Relaxed structures from a DFT study of interstitial O near the interface of amorphous HfO2 on amorphous In3GaZn2O8

They can include metastable forms and reference structures, such as a clean host or a free molecule. Learned potentials proposed many of the starting structures, and made any amorphous part.

A periodic cell (Ga10Hf40In30O161Zn20), relaxed in r2SCAN:
261
Lattice="11 0 0 0 11 0 0 0 26.6804" pbc="T T T"
O 4.342 5.738 0.335
In 1.721 9.25 0.27
O 5.06 0.013 0.518
Ga 0.835 4.084 0.747
O 3.47 8.258 0.729
O 10.505 5.394 0.916
In 9.62 1.838 0.954
Zn 5.06 1.879 1.088
O 0.397 7.787 1.133
O 7 5.297 1.427
Zn 6.898 7.385 1.424
O 7.41 9.657 1.479
O 8.845 7.34 1.579
In 9.605 9.389 1.795
O 0.575 2.615 1.914
O 0.692 10.217 1.903
In 1.873 0.958 1.989
O 1.936 5.052 1.988
In 4.861 9.507 1.959
In 3.653 6.505 2.117
Zn 7.214 0.424 2.272
In 8.877 5.266 2.343
O 3.562 2.166 2.417
Ga 0.727 6.456 2.41
O 9.226 0.408 2.478
O 6.42 2.279 2.51
Zn 5.92 4.123 2.465
O 9.136 3.202 2.763
O 5.382 7.609 2.76
O 3.124 10.412 2.928
Zn 3.022 3.8 3.307
O 2.108 7.342 3.298
O 4.594 5.022 3.475
O 5.782 10.715 3.535
O 10.5 5.923 3.67
In 1.528 9.253 3.7
Zn 4.24 0.861 3.823
O 10.254 9.091 3.887
Zn 7.743 2.444 3.971
In 10.988 3.394 3.983
O 7.879 5.631 4.237
O 0.684 1.284 4.251
In 9.94 0.131 4.512
In 5.767 6.591 4.667
In 9.235 7.38 4.679
O 1.849 3.949 4.8
O 8.002 0.705 4.946
O 7.281 8.109 4.872
In 6.638 9.959 5.318
O 3.489 1.364 5.47
O 9.783 3.669 5.638
O 7.042 3.113 5.678
O 3.832 6.927 5.662
O 1.845 9.319 5.75
Ga 8.078 4.666 5.858
In 1.532 1.186 6.218
In 2.604 5.284 6.219
O 4.739 9.729 6.316
O 6.313 5.534 6.374
O 10.659 0.056 6.51
Ga 3.353 8.486 6.509
O 9.901 7.957 6.554
Ga 4.248 0.431 6.883
Zn 5.49 3.612 6.865
In 7.622 1.446 6.964
Zn 0.325 9.188 6.978
O 7.455 10.369 7.203
O 5.556 1.589 7.399
O 8.819 5.34 7.44
O 3.82 4.256 7.502
O 1.005 5.563 7.467
In 10.575 4.002 7.657
O 2.725 0.323 7.885
O 0.853 2.281 7.912
Ga 9.148 7.076 7.942
O 9.079 2.344 8.078
Zn 6.379 6.085 8.187
O 2.844 8.113 8.243
In 10.313 0.592 8.551
O 6.339 4.098 8.791
O 7.545 7.58 8.76
O 0.496 9.78 8.857
Zn 1.473 6.753 8.968
In 7.016 9.688 9.089
Zn 2.149 1.952 9.329
O 10.4 7.043 9.297
Zn 5.409 1.314 9.403
In 2.639 9.806 9.508
In 4.329 4.487 9.554
O 4.963 10.387 9.59
O 7.28 1.214 9.681
In 8.015 3.375 9.746
O 9.05 10.039 9.722
O 10.036 4.269 9.781
O 5.313 6.449 9.85
O 3.996 2.465 9.866
O 2.672 5.682 10.208
Ga 10.511 8.816 10.265
O 10.427 1.21 10.506
O 2.338 0.475 10.726
O 1.341 8.028 10.679
Ga 9.8 5.937 10.792
In 7.052 7.113 11.039
In 3.806 7.202 11.124
In 8.509 0.558 11.228
O 1.664 2.985 11.174
O 8.014 5.28 11.182
O 6.66 9.146 11.18
O 9.186 7.697 11.387
In 10.607 3.054 11.537
O 3.542 9.165 11.587
Ga 5.142 10.148 11.573
Zn 0.78 0.411 11.811
O 8.498 2.694 11.754
In 3.591 1.957 11.908
O 4.087 4.117 12.051
In 2.043 4.826 12.065
O 10.852 9.716 12.06
O 5.46 0.912 12.223
O 10.876 5.233 12.162
O 5.453 6.787 12.569
In 1.399 8.367 12.752
Zn 8.044 4.204 12.902
O 10.856 1.544 13.127
O 2.655 6.608 13.139
O 8.148 10.772 13.084
In 9.241 8.856 13.199
Ga 5.01 5.116 13.258
O 2.679 1.085 13.571
O 5.191 9.872 13.674
O 6.399 4.085 13.821
O 10.777 7.479 13.829
O 1.277 4.006 13.942
Zn 5.908 8.087 14.011
O 7.774 7.781 14.121
Hf 6.323 0.454 14.228
O 9.219 4.54 14.404
Hf 10.968 5.597 14.368
Zn 3.347 10.406 14.367
Zn 9.616 0.828 14.475
Hf 1.212 2.135 14.631
O 2.277 8.752 14.646
O 4.3 5.284 14.981
O 5.184 1.937 15.123
O 0.915 10.992 15.196
Hf 3.147 6.99 15.32
O 10.685 10.173 15.253
O 8.001 0.563 15.408
O 10.441 2.352 15.633
Zn 8.269 6.727 15.599
O 4.904 7.959 15.682
Hf 5.787 3.91 15.798
O 1.485 5.932 15.82
O 2.444 2.359 16.227
O 9.989 5.941 16.238
O 5.835 10.748 16.187
O 3.127 10.667 16.336
O 7.461 2.861 16.435
Hf 9.276 3.83 16.424
O 6.893 5.493 16.385
Hf 1.318 9.634 16.688
Hf 4.307 1.171 16.858
O 7.623 7.95 17.081
Hf 5.791 8.94 17.219
Hf 7.766 0.944 17.339
O 2.457 7.867 17.266
O 4.591 3.44 17.366
O 10.759 8.241 17.453
O 0.154 4.104 17.568
Hf 0.625 6.387 17.652
O 9.433 10.698 17.703
Hf 2.05 3.315 17.912
O 9.256 2.11 18.223
O 8.642 4.676 18.192
O 5.923 1.285 18.319
Hf 7.072 6.021 18.353
O 5.28 7.389 18.445
Hf 9.012 8.814 18.376
O 1.246 10.645 18.448
O 7.193 10.03 18.55
O 4.479 9.912 18.556
O 3.354 1.86 18.678
O 2.178 5.193 18.717
O 0.901 2.137 19.122
Hf 10.476 0.573 19.229
Hf 5.223 3 19.446
Hf 10.053 3.691 19.427
O 5.986 4.806 19.351
Hf 3.606 8.161 19.403
O 10.678 5.866 19.511
O 8.329 7.187 19.515
O 1.495 7.728 19.769
O 9.989 9.49 20.034
Hf 2.487 0.674 20.099
Hf 5.891 10.711 20.055
O 6.817 2.423 20.504
Hf 1.527 5.784 20.646
O 4.501 1.048 20.739
O 9.813 1.954 20.698
O 8.706 4.5 20.723
O 3.625 6.574 20.669
O 2.707 9.721 20.755
O 5.072 9.037 20.928
O 0.622 0.19 21.005
O 0.483 3.993 21.043
O 4.271 3.693 21.14
Hf 9.291 6.342 21.151
Hf 0.693 9.077 21.205
O 7.314 10.661 21.415
O 2.286 1.925 21.723
O 0.097 6.978 21.891
Hf 7.487 3.472 21.987
Hf 0.3 2.148 22.084
O 8.03 7.61 22.105
Hf 4.396 5.493 22.225
O 6.41 5.196 22.387
O 2.255 5.634 22.544
Hf 3.898 9.136 22.61
Hf 4.14 2.15 22.654
Hf 8.207 9.524 22.675
O 1.957 8.563 22.836
O 10.224 9.396 22.814
O 4.187 0.036 23.124
O 8.857 5.362 23.083
O 6.184 2.357 23.253
O 8.898 2.605 23.272
O 4.798 7.366 23.287
O 4.031 4.052 23.63
O 0.598 0.673 23.73
O 0.433 3.252 23.817
Hf 7.258 6.583 23.808
Hf 1.347 6.863 23.832
O 7.27 8.646 24.274
O 8.613 10.918 24.262
Hf 9.723 4.204 24.544
O 3.207 1.839 24.564
Hf 7.52 1.702 24.678
Hf 10.507 10.248 24.702
O 6.129 0.187 24.925
O 10.928 5.905 24.912
O 3.743 9.2 24.868
O 5.754 5.787 25.005
O 2.8 6.301 25.06
Hf 4.122 0.124 25.269
Hf 1.169 1.895 25.272
O 0.581 8.499 25.25
O 8.042 3.506 25.488
O 8.403 6.262 25.495
Hf 3.86 4.311 25.601
Hf 4.484 7.377 25.597
Hf 7.279 9.892 26.082
O 10.839 0.571 26.209
O 10.597 3.128 26.201
O 9.285 9.15 26.224
O 5.294 3.139 26.349
O 2.168 3.509 26.288
Zn 6.758 4.678 26.308
Hf 10.028 7.112 26.359
O 2.379 0.31 26.512
O 7.924 0.965 26.644
O 6.037 8.29 26.564

A periodic cell (Ga10Hf40In30O161Zn20, charge +1, net moment 1 μB), relaxed in r2SCAN:
261
Lattice="11 0 0 0 11 0 0 0 26.6804" pbc="T T T"
O 4.345 5.754 0.338
In 1.72 9.258 0.27
O 5.07 0.016 0.523
Ga 0.833 4.092 0.741
O 3.471 8.27 0.735
O 10.502 5.4 0.918
In 9.626 1.841 0.957
Zn 5.069 1.883 1.083
O 0.399 7.794 1.138
O 7.003 5.302 1.431
Zn 6.904 7.39 1.418
O 7.408 9.664 1.484
O 8.849 7.348 1.603
In 9.606 9.392 1.801
O 0.576 2.621 1.912
O 0.691 10.222 1.908
In 1.874 0.96 1.987
O 1.938 5.059 1.981
In 4.867 9.511 1.967
In 3.653 6.516 2.119
Zn 7.212 0.428 2.278
In 8.879 5.261 2.344
O 3.565 2.164 2.409
Ga 0.727 6.458 2.41
O 9.222 0.409 2.482
O 6.409 2.275 2.533
Zn 5.918 4.122 2.452
O 9.13 3.195 2.771
O 5.388 7.612 2.761
O 3.127 10.416 2.933
Zn 3.021 3.805 3.276
O 2.109 7.339 3.31
O 4.595 5.023 3.471
O 5.788 10.711 3.553
O 10.508 5.911 3.671
In 1.534 9.254 3.699
Zn 4.254 0.873 3.81
O 10.263 9.088 3.902
Zn 7.737 2.436 3.985
In 10.988 3.395 3.975
O 0.682 1.278 4.247
O 7.889 5.618 4.247
In 9.936 0.132 4.504
In 5.779 6.583 4.652
In 9.238 7.371 4.668
O 1.859 3.922 4.784
O 7.288 8.1 4.883
O 8.006 0.698 4.971
In 6.653 9.951 5.329
O 3.491 1.336 5.469
O 9.79 3.667 5.637
O 7.051 3.094 5.708
O 3.845 6.908 5.672
O 1.854 9.31 5.76
Ga 8.085 4.651 5.867
In 1.541 1.149 6.197
In 2.624 5.253 6.185
O 4.758 9.697 6.341
O 6.317 5.52 6.359
O 10.665 0.028 6.502
Ga 3.358 8.465 6.509
O 9.893 7.897 6.57
Ga 4.254 0.404 6.868
Zn 5.489 3.587 6.867
Zn 0.301 9.155 6.945
In 7.627 1.429 6.995
O 7.486 10.345 7.225
O 5.556 1.554 7.403
O 1.008 5.532 7.417
O 3.814 4.225 7.5
O 8.804 5.27 7.496
In 10.601 3.967 7.64
O 2.749 0.286 7.903
O 0.864 2.238 7.895
Ga 9.167 7.005 7.964
O 9.113 2.333 8.085
Zn 6.332 6.079 8.152
O 2.85 8.089 8.255
In 10.341 0.581 8.532
O 6.317 4.104 8.794
O 7.557 7.528 8.785
O 0.461 9.743 8.841
Zn 1.47 6.715 8.902
In 7.055 9.62 9.095
Zn 2.154 1.916 9.316
O 10.444 6.994 9.308
Zn 5.405 1.255 9.4
In 2.614 9.782 9.498
O 7.279 1.284 9.634
In 4.308 4.433 9.557
In 8.032 3.425 9.709
O 5.067 10.304 9.659
O 10.1 4.248 9.805
O 5.263 6.45 9.793
O 9.033 10.013 9.794
O 3.996 2.397 9.866
O 2.633 5.662 10.179
Ga 10.515 8.772 10.251
O 10.444 1.161 10.504
O 2.295 0.416 10.735
O 1.377 8.067 10.671
Ga 9.832 5.859 10.832
In 6.983 7.008 10.994
O 1.677 2.959 11.099
O 8.013 5.24 11.147
In 3.751 7.201 11.056
In 8.484 0.658 11.17
O 6.776 9.076 11.317
O 9.231 7.597 11.358
In 10.646 2.99 11.537
O 3.584 9.144 11.646
Ga 5.203 10.108 11.621
O 8.53 2.731 11.738
Zn 0.732 0.323 11.825
In 3.545 1.911 11.911
O 4.078 4.087 11.985
In 2.046 4.803 12.038
O 10.762 9.631 12.13
O 5.44 0.899 12.237
O 10.868 5.135 12.289
O 5.366 6.736 12.504
In 1.427 8.412 12.717
Zn 8.015 4.202 12.909
In 8.771 8.937 12.854
O 8.104 10.907 13.038
O 2.582 6.617 13.148
O 10.836 1.494 13.159
Ga 4.97 5.071 13.226
O 2.639 0.933 13.55
O 5.258 9.879 13.705
O 1.538 3.761 13.825
O 6.332 3.993 13.764
O 10.891 7.228 13.944
O 7.617 7.663 13.951
Zn 5.769 7.997 13.991
Hf 6.325 0.516 14.252
O 8.987 4.801 14.439
Zn 3.418 10.316 14.366
Zn 9.724 0.553 14.452
Hf 0.038 4.995 14.523
O 10.07 8.063 14.585
Hf 1.25 1.917 14.704
O 2.139 8.793 14.653
O 4.33 5.329 14.969
O 5.114 1.942 15.114
Hf 3.052 6.967 15.313
O 8.101 0.497 15.388
O 10.651 3.12 15.42
Zn 8.36 6.693 15.431
O 0.395 0.09 15.466
O 4.795 7.999 15.661
Hf 5.766 3.911 15.764
O 1.53 5.724 15.855
O 5.864 10.801 16.187
O 2.434 2.342 16.279
O 10.04 5.886 16.306
O 3.076 10.713 16.28
O 7.411 2.781 16.366
O 7.024 5.386 16.384
Hf 9.092 3.947 16.541
Hf 1.316 9.731 16.699
Hf 4.305 1.201 16.894
O 7.617 7.934 16.995
O 2.379 7.827 17.18
Hf 5.791 8.944 17.174
Hf 7.777 0.916 17.321
O 4.626 3.42 17.345
O 10.765 8.293 17.381
Hf 0.625 6.395 17.646
O 0.13 4.127 17.716
O 9.455 10.697 17.685
Hf 2.013 3.345 17.94
O 9.287 2.139 18.111
O 5.94 1.291 18.337
O 8.589 4.689 18.317
Hf 7.035 6.073 18.335
Hf 9.011 8.804 18.333
O 5.283 7.417 18.41
O 4.474 9.933 18.502
O 7.198 10.021 18.502
O 1.288 10.652 18.482
O 3.366 1.905 18.707
O 2.201 5.215 18.738
O 0.916 2.114 19.141
Hf 10.489 0.569 19.227
O 5.94 4.859 19.324
Hf 3.629 8.191 19.447
Hf 5.234 3.032 19.455
Hf 10.056 3.697 19.472
O 10.681 5.932 19.526
O 8.304 7.212 19.492
O 1.53 7.761 19.768
O 10.012 9.481 19.989
Hf 5.889 10.721 20.028
Hf 2.494 0.706 20.121
O 6.843 2.493 20.492
Hf 1.531 5.81 20.647
O 4.521 1.056 20.746
O 9.806 1.945 20.667
O 3.644 6.594 20.678
O 8.747 4.526 20.793
O 2.717 9.75 20.772
O 5.061 9.044 20.898
O 0.616 0.199 21.013
O 0.497 3.996 21.033
O 4.29 3.707 21.156
Hf 9.288 6.388 21.151
Hf 0.698 9.093 21.207
O 7.32 10.674 21.372
O 2.285 1.937 21.744
O 0.1 7.006 21.897
Hf 7.48 3.511 22.009
Hf 0.291 2.15 22.091
O 8.015 7.646 22.097
Hf 4.397 5.51 22.245
O 6.412 5.231 22.391
O 2.255 5.654 22.543
Hf 3.897 9.153 22.623
Hf 4.149 2.164 22.667
Hf 8.201 9.556 22.669
O 1.96 8.581 22.842
O 10.214 9.419 22.802
O 4.201 0.048 23.13
O 8.86 5.416 23.114
O 6.192 2.371 23.256
O 8.916 2.627 23.259
O 4.806 7.392 23.287
O 4.032 4.061 23.639
O 0.594 0.686 23.728
O 0.446 3.263 23.811
Hf 7.256 6.619 23.818
Hf 1.344 6.879 23.84
O 7.271 8.68 24.272
O 8.617 10.945 24.256
Hf 9.736 4.215 24.535
O 3.214 1.846 24.571
Hf 7.529 1.718 24.683
Hf 10.504 10.259 24.702
O 6.134 0.211 24.933
O 10.927 5.918 24.921
O 3.738 9.213 24.87
O 5.75 5.802 25.002
O 2.802 6.314 25.059
O 0.578 8.512 25.25
Hf 4.127 0.134 25.277
Hf 1.176 1.904 25.273
O 8.049 3.53 25.474
O 8.383 6.306 25.523
Hf 3.865 4.323 25.611
Hf 4.482 7.391 25.605
Hf 7.277 9.908 26.089
O 10.845 0.578 26.209
O 10.6 3.134 26.197
O 9.284 9.167 26.23
O 2.171 3.517 26.289
Zn 6.772 4.705 26.301
O 5.303 3.158 26.361
Hf 10.024 7.123 26.366
O 2.383 0.319 26.518
O 7.928 0.983 26.649
O 6.041 8.3 26.562

A periodic cell (Ga10Hf40In30O161Zn20, charge +1, net moment 1 μB), relaxed in r2SCAN:
261
Lattice="11 0 0 0 11 0 0 0 26.6804" pbc="T T T"
O 4.326 5.718 0.337
In 1.714 9.232 0.276
O 5.042 -0.001 0.529
Ga 0.834 4.066 0.747
O 3.469 8.243 0.73
O 10.494 5.368 0.909
In 9.625 1.817 0.967
Zn 5.046 1.867 1.09
O 0.395 7.765 1.131
O 6.99 5.287 1.434
Zn 6.896 7.379 1.427
O 7.405 9.635 1.474
O 8.845 7.324 1.579
In 9.602 9.371 1.802
O 0.561 2.599 1.912
O 0.688 10.197 1.911
In 1.86 0.943 2.005
O 1.927 5.033 1.995
In 4.849 9.497 1.973
In 3.647 6.488 2.122
Zn 7.207 0.413 2.261
O 3.546 2.158 2.414
In 8.867 5.255 2.35
Ga 0.724 6.441 2.413
O 9.214 0.388 2.483
O 6.404 2.269 2.521
Zn 5.905 4.115 2.469
O 9.124 3.191 2.784
O 5.376 7.597 2.756
O 3.115 10.402 2.945
Zn 3.014 3.784 3.32
O 2.105 7.325 3.306
O 4.584 5.015 3.491
O 5.784 10.707 3.536
O 10.495 5.911 3.669
In 1.525 9.236 3.718
Zn 4.25 0.861 3.811
O 10.255 9.087 3.9
Zn 7.713 2.447 3.99
In 10.971 3.41 3.987
O 0.659 1.296 4.247
O 7.878 5.635 4.254
In 9.924 0.131 4.517
In 5.771 6.601 4.664
In 9.231 7.379 4.683
O 1.839 3.936 4.818
O 7.28 8.121 4.857
O 7.997 0.725 4.967
In 6.642 9.967 5.327
O 3.479 1.378 5.446
O 7.048 3.131 5.711
O 9.791 3.729 5.659
O 3.842 6.944 5.674
O 1.835 9.3 5.773
Ga 8.074 4.688 5.889
In 1.525 1.223 6.195
In 2.612 5.303 6.2
O 4.735 9.742 6.322
O 6.314 5.569 6.389
O 10.659 0.073 6.515
Ga 3.354 8.494 6.53
O 9.88 7.954 6.566
Ga 4.237 0.449 6.855
Zn 5.483 3.634 6.875
In 7.613 1.451 7.003
Zn 0.299 9.197 6.983
O 7.478 10.367 7.201
O 5.538 1.6 7.392
O 1.018 5.622 7.447
O 3.808 4.277 7.508
O 8.787 5.347 7.511
In 10.614 4.052 7.636
O 2.718 0.358 7.87
O 0.852 2.312 7.896
Ga 9.128 7.104 7.972
O 9.076 2.386 8.104
Zn 6.34 6.164 8.182
O 2.864 8.126 8.281
In 10.334 0.625 8.546
O 6.31 4.131 8.787
O 7.54 7.643 8.804
O 0.492 9.8 8.864
Zn 1.458 6.786 8.967
In 7.035 9.783 9.121
Zn 2.172 1.978 9.287
O 10.405 7.111 9.308
Zn 5.379 1.333 9.395
In 2.626 9.85 9.486
O 7.235 1.085 9.596
In 8.075 3.581 9.643
In 4.311 4.515 9.562
O 4.92 10.369 9.61
O 10.133 4.367 9.756
O 5.32 6.488 9.845
O 9.073 10.083 9.795
O 3.993 2.489 9.867
O 2.657 5.726 10.232
Ga 10.51 8.871 10.316
O 10.459 1.229 10.499
O 2.321 0.503 10.709
O 1.32 8.08 10.727
Ga 9.857 6.009 10.808
O 1.704 3.047 11.14
O 8.055 5.382 11.128
In 7.079 7.208 11.053
In 3.8 7.264 11.057
In 8.493 0.685 11.18
O 6.706 9.258 11.276
O 9.238 7.757 11.438
In 10.657 3.101 11.46
O 8.534 2.826 11.571
Ga 5.104 10.182 11.556
O 3.522 9.182 11.669
Zn 0.781 0.412 11.818
In 3.513 1.981 11.909
O 4.077 4.135 12.054
In 2.059 4.855 12.111
O 5.326 0.928 12.237
O 10.902 5.268 12.193
O 10.839 9.755 12.195
O 5.419 6.829 12.521
Zn 8.088 4.245 12.821
In 1.429 8.38 12.795
O 10.926 1.653 13.07
O 7.974 0.559 13.158
Ga 5.043 5.152 13.203
O 2.656 6.611 13.222
In 9.3 8.763 13.335
O 2.583 1.017 13.567
O 6.424 4.065 13.695
O 5.204 9.91 13.714
O 10.851 7.46 13.93
O 1.287 3.96 13.993
O 7.739 7.593 13.972
Zn 5.918 8.115 13.956
Hf 6.248 0.534 14.191
Zn 9.518 1.047 14.259
Zn 3.341 10.389 14.342
O 9.222 4.524 14.379
Hf 0.001 5.54 14.4
Hf 1.199 2.049 14.699
O 2.275 8.763 14.724
O 5.024 1.958 15.038
O 4.391 5.273 14.979
O 9.288 10.191 14.987
Hf 3.167 6.965 15.327
O 0.831 0.051 15.532
Zn 8.267 6.635 15.509
O 7.933 10.494 15.491
O 10.31 2.268 15.583
O 4.932 7.968 15.633
Hf 5.795 3.827 15.651
O 1.52 5.903 15.864
O 7.51 2.439 16.056
O 5.854 10.888 16.24
O 2.477 2.443 16.253
O 7.101 5.212 16.326
O 9.98 5.873 16.265
O 3.078 10.752 16.315
Hf 9.158 3.767 16.39
Hf 1.422 9.579 16.825
Hf 4.362 1.244 16.902
O 7.636 7.808 17.032
Hf 5.837 8.907 17.17
Hf 7.781 0.747 17.304
O 4.856 3.32 17.347
O 2.581 7.854 17.31
O 10.826 8.206 17.385
O 0.066 3.986 17.542
Hf 0.59 6.301 17.655
O 9.515 10.6 17.678
Hf 1.941 3.249 17.956
O 8.563 4.495 18.202
O 9.156 1.97 18.26
Hf 7.073 5.952 18.31
Hf 9.042 8.718 18.316
O 6.017 1.224 18.393
O 5.327 7.36 18.377
O 4.508 9.868 18.49
O 7.239 9.93 18.5
O 1.314 10.547 18.557
O 3.369 1.888 18.706
O 2.138 5.123 18.685
O 0.85 2.016 19.11
Hf 10.45 0.476 19.28
Hf 9.989 3.58 19.435
O 5.955 4.828 19.371
Hf 3.627 8.101 19.378
Hf 5.284 2.98 19.483
O 10.649 5.794 19.48
O 8.328 7.095 19.463
O 1.498 7.666 19.746
O 9.996 9.388 19.996
Hf 5.903 10.651 20.037
Hf 2.505 0.626 20.116
O 6.841 2.455 20.564
Hf 1.513 5.727 20.639
O 3.623 6.496 20.614
O 4.527 0.981 20.736
O 9.808 1.873 20.72
O 8.71 4.449 20.734
O 2.732 9.662 20.748
O 5.082 8.981 20.896
O 0.628 0.12 21.031
O 0.49 3.918 20.995
O 4.275 3.644 21.148
Hf 9.279 6.298 21.143
Hf 0.708 9.015 21.196
O 7.362 10.615 21.348
O 2.293 1.873 21.724
O 0.092 6.922 21.864
Hf 0.307 2.096 22.102
Hf 7.497 3.482 22.064
O 8.033 7.577 22.086
Hf 4.386 5.458 22.214
O 6.397 5.185 22.399
O 2.249 5.602 22.526
Hf 3.903 9.102 22.601
Hf 4.155 2.115 22.666
Hf 8.216 9.493 22.66
O 1.96 8.518 22.822
O 10.227 9.353 22.802
O 8.836 5.311 23.079
O 4.204 10.999 23.122
O 6.189 2.332 23.281
O 8.917 2.568 23.3
O 4.786 7.332 23.266
O 4.029 4.023 23.627
O 0.603 0.641 23.734
O 0.446 3.223 23.811
Hf 7.247 6.566 23.814
Hf 1.349 6.828 23.836
O 7.264 8.623 24.252
O 8.613 10.885 24.252
O 3.215 1.804 24.563
Hf 9.733 4.17 24.556
Hf 7.528 1.67 24.702
Hf 10.506 10.214 24.7
O 6.132 0.158 24.939
O 10.924 5.877 24.904
O 3.735 9.168 24.859
O 5.75 5.769 25.011
O 2.799 6.266 25.049
O 0.584 8.468 25.245
Hf 4.122 0.088 25.275
Hf 1.175 1.86 25.283
O 8.041 3.489 25.493
O 8.401 6.25 25.488
Hf 3.86 4.285 25.601
Hf 4.475 7.354 25.608
Hf 7.284 9.857 26.078
O 10.833 0.537 26.206
O 10.6 3.094 26.197
O 9.286 9.123 26.218
O 2.167 3.482 26.288
Zn 6.758 4.661 26.315
O 5.296 3.124 26.354
Hf 10.026 7.087 26.36
O 2.372 0.288 26.51
O 6.041 8.264 26.547
O 7.929 0.94 26.655
